Relaxed structures: YHOSe

In YHOSe, every Y atom was replaced by Sc or Lu. Each began in the structure of YHOSe, and the atoms and the lattice relaxed within its symmetry.

LuHOSe (P21/m), relaxed in r2SCAN+D3(BJ):
{"group": "P2_1/m", "cell": {"a": 5.577, "b": 3.903, "c": 6.289, "beta": 114.19}, "sites": [["H", "2e", 0.3468, 0.25, 0.1053], ["Lu", "2e", 0.1461, 0.75, 0.2789], ["O", "2e", 0.1684, 0.25, 0.0959], ["Se", "2e", 0.3141, 0.25, 0.6479]]}

ScHOSe (P21/m), held on the lattice of YHOSe, relaxed in r2SCAN:
{"group": "P2_1/m", "cell": {"a": 5.706, "b": 4.007, "c": 6.441, "beta": 114.32}, "sites": [["H", "2e", 0.3352, 0.25, 0.119], ["O", "2e", 0.155, 0.25, 0.0939], ["Sc", "2e", 0.1255, 0.75, 0.2664], ["Se", "2e", 0.2989, 0.25, 0.621]]}

ScHOSe (P21/m), held on the lattice of YHOSe, relaxed in PBEsol:
{"group": "P2_1/m", "cell": {"a": 5.659, "b": 3.949, "c": 6.392, "beta": 114.57}, "sites": [["H", "2e", 0.3456, 0.25, 0.1251], ["O", "2e", 0.1594, 0.25, 0.0942], ["Sc", "2e", 0.1267, 0.75, 0.2652], ["Se", "2e", 0.2997, 0.25, 0.6204]]}
